Relaxed surfaces of AgAlMn2Te4 (I-4)

Miller indices refer to the conventional cell with roughly a = 6.3 Å, c = 12.4 Å. A slab's termination, or an adsorbate's site, needn't be the most stable one. Unless it was free, the lattice is the bulk crystal's, which may come from another functional.

A (102) slab (5 Ag, 5 Al, 10 Mn and 20 Te atoms), relaxed in r2SCAN+rVV10 with the first 8 atoms held:
40
Lattice="6.2459 0 0 0 17.6821 0 0 0 23.3725" pbc="T T F"
Te 1.548 4.455 11.621
Mn 3.123 2.23 11.706
Mn 3.123 6.651 11.706
Te 1.633 8.907 11.732
Al 3.123 11.071 11.706
Te 1.575 13.196 11.721
Ag 3.123 15.492 11.706
Te 1.49 0.046 11.752
Te 1.523 8.856 6.711
Te 1.524 17.508 7.1
Te 1.465 13.298 7.236
Te 1.245 4.524 7.253
Ag 2.488 2.221 8.015
Mn 2.5 6.78 8.042
Mn 2.446 10.897 8.045
Al 2.643 15.437 8.045
Ag 0.411 8.84 9.216
Mn 0.11 0.094 9.387
Te 4.75 2.258 9.542
Al 6.186 4.466 9.461
Mn 6.204 13.176 9.507
Te 4.771 15.508 9.469
Te 4.767 6.692 9.565
Te 4.66 10.949 9.567
Al 6.167 0.025 13.899
Te 4.781 2.265 13.853
Te 4.662 6.567 13.939
Mn 6.199 8.885 13.941
Te 4.636 11.103 13.858
Te 4.832 15.465 13.882
Mn 0.143 13.191 14.076
Ag 0.368 4.44 14.152
Mn 2.474 2.366 15.192
Mn 2.476 15.431 15.19
Ag 2.366 11.047 15.423
Al 2.58 6.613 15.479
Te 1.358 0.084 16.059
Te 1.317 8.669 16.272
Te 1.382 13.382 16.399
Te 1.674 4.499 16.584

A (100) slab (4 Ag, 4 Al, 8 Mn and 16 Te atoms), relaxed in r2SCAN+rVV10 with the first 12 atoms held:
32
Lattice="6.2459 0 0 0 12.5144 0 0 0 26.8642" pbc="T T F"
Mn 3.123 0 11.871
Mn 0 3.129 11.871
Ag 3.123 6.257 11.871
Al 0 9.386 11.871
Te 4.613 1.615 13.446
Te 4.756 7.872 13.418
Te 1.548 10.9 13.361
Te 1.575 4.642 13.503
Ag 0 0 14.994
Al 3.123 3.129 14.994
Mn 0 6.257 14.994
Mn 3.123 9.386 14.994
Te 4.215 1.19 7.065
Te 1.855 4.929 7.371
Al 3.353 3.136 8.358
Ag 6.035 1.181 8.931
Mn 1.125 5.094 9.835
Te 1.376 7.899 10.207
Te 4.741 4.638 10.276
Te 1.854 1.862 10.441
Te 4.819 11.004 10.354
Mn 3.146 9.33 11.576
Mn 6.223 3.073 15.289
Te 1.269 8.119 16.423
Te 4.55 4.747 16.51
Te 4.628 10.895 16.588
Te 1.746 1.641 16.657
Mn 1.998 11.352 17.029
Ag 3.334 7.438 17.933
Al 6.016 9.393 18.506
Te 1.268 11.186 19.493
Te 5.154 7.447 19.799

A (110) slab (3 Ag, 3 Al, 6 Mn and 12 Te atoms), relaxed in r2SCAN+rVV10 with the first 8 atoms held:
24
Lattice="7.6589 0 0 -2.5653 7.2165 0 0 0 25.5418" pbc="T T F"
Te 2.478 6.31 11.617
Ag 0 0 11.677
Te -0.023 2.768 11.737
Mn 2.547 3.608 11.677
Te 3.901 2.726 13.844
Mn 3.829 0 13.885
Al -1.283 3.608 13.885
Te -1.281 6.236 13.925
Te -0.293 2.831 6.948
Te 2.428 6.4 7.277
Mn 7.23 0.452 8.003
Ag 1.951 3.792 8.09
Mn -1.172 3.562 9.324
Al 1.267 7.205 9.401
Te -1.197 6.298 9.462
Te 3.904 2.622 9.595
Te -0.028 2.706 16.027
Te 2.504 6.224 16.135
Mn 5.05 7.206 16.093
Ag 2.766 3.333 16.297
Mn 5.691 3.966 17.397
Al 3.388 0.367 17.551
Te -1.354 6.439 18.398
Te 3.8 2.584 18.758

A (112) slab (3 Ag, 3 Al, 6 Mn and 12 Te atoms, net moment 1.2 μB), relaxed in r2SCAN+rVV10 with the first 8 atoms held:
24
Lattice="7.6589 0 0 0 8.8331 0 0 0 22.5967" pbc="T T F"
Te 1.281 6.584 10.808
Te 5.181 0.06 10.882
Te 1.211 2.249 10.906
Te 5.135 4.357 10.949
Ag 2.565 0 11.788
Al 6.395 2.208 11.788
Mn 2.565 4.417 11.788
Mn 6.395 6.625 11.788
Te 3.776 2.099 7.168
Te 0.062 4.441 7.23
Te 3.712 6.627 7.243
Te 7.625 8.752 7.285
Al 1.236 6.601 8.037
Mn 1.267 2.182 8.075
Ag 5.08 4.347 8.054
Mn 5.034 8.8 8.061
Mn 0.166 8.53 13.384
Al 3.753 6.212 13.522
Mn 3.788 1.739 13.582
Ag 0.071 4.329 13.906
Te 6.426 1.88 14.387
Te 6.257 6.549 14.489
Te 2.703 4.02 14.608
Te 2.561 8.339 14.664

A (213) slab (5 Ag, 5 Al, 10 Mn and 20 Te atoms), relaxed in r2SCAN+rVV10 with the first 16 atoms held:
40
Lattice="7.6589 0 0 2.5468 13.7321 0 0 0 25.7028" pbc="T T F"
Te 2.569 12.947 10.714
Al 3.829 10.653 10.96
Te 3.827 1.401 11.164
Mn 7.659 12.784 11.54
Te 7.728 3.609 11.842
Mn 1.283 1.183 12.12
Te 3.758 5.715 12.44
Ag 5.112 3.313 12.7
Te 7.681 7.737 13.035
Al 1.283 5.444 13.281
Te 3.827 9.924 13.485
Mn 5.112 7.575 13.861
Te 7.728 12.132 14.163
Mn 8.942 9.705 14.441
Te 1.211 0.505 14.761
Ag 5.112 11.836 15.021
Te 2.717 0.547 7.044
Te 6.247 2.611 7.616
Ag 0.366 0.782 8.421
Al 3.824 2.441 8.444
Te 2.505 4.655 8.429
Te 6.344 6.722 8.792
Mn 7.552 4.416 9.11
Te 2.713 9.036 9.336
Mn 5.259 13.159 9.399
Mn 3.886 6.603 9.708
Te 6.356 10.862 10.193
Ag 7.951 8.286 10.28
Mn 2.664 2.705 14.26
Mn 6.342 4.859 14.768
Te 5.029 2.598 15.539
Al 6.352 0.295 15.661
Te 1.249 4.565 15.751
Ag 2.581 6.991 15.868
Te 5.263 6.78 16.49
Al 6.355 9.134 16.784
Mn 2.724 11.381 16.912
Te 8.936 9.049 17.11
Te 5.247 11.135 17.799
Te 9.101 13.348 18.074
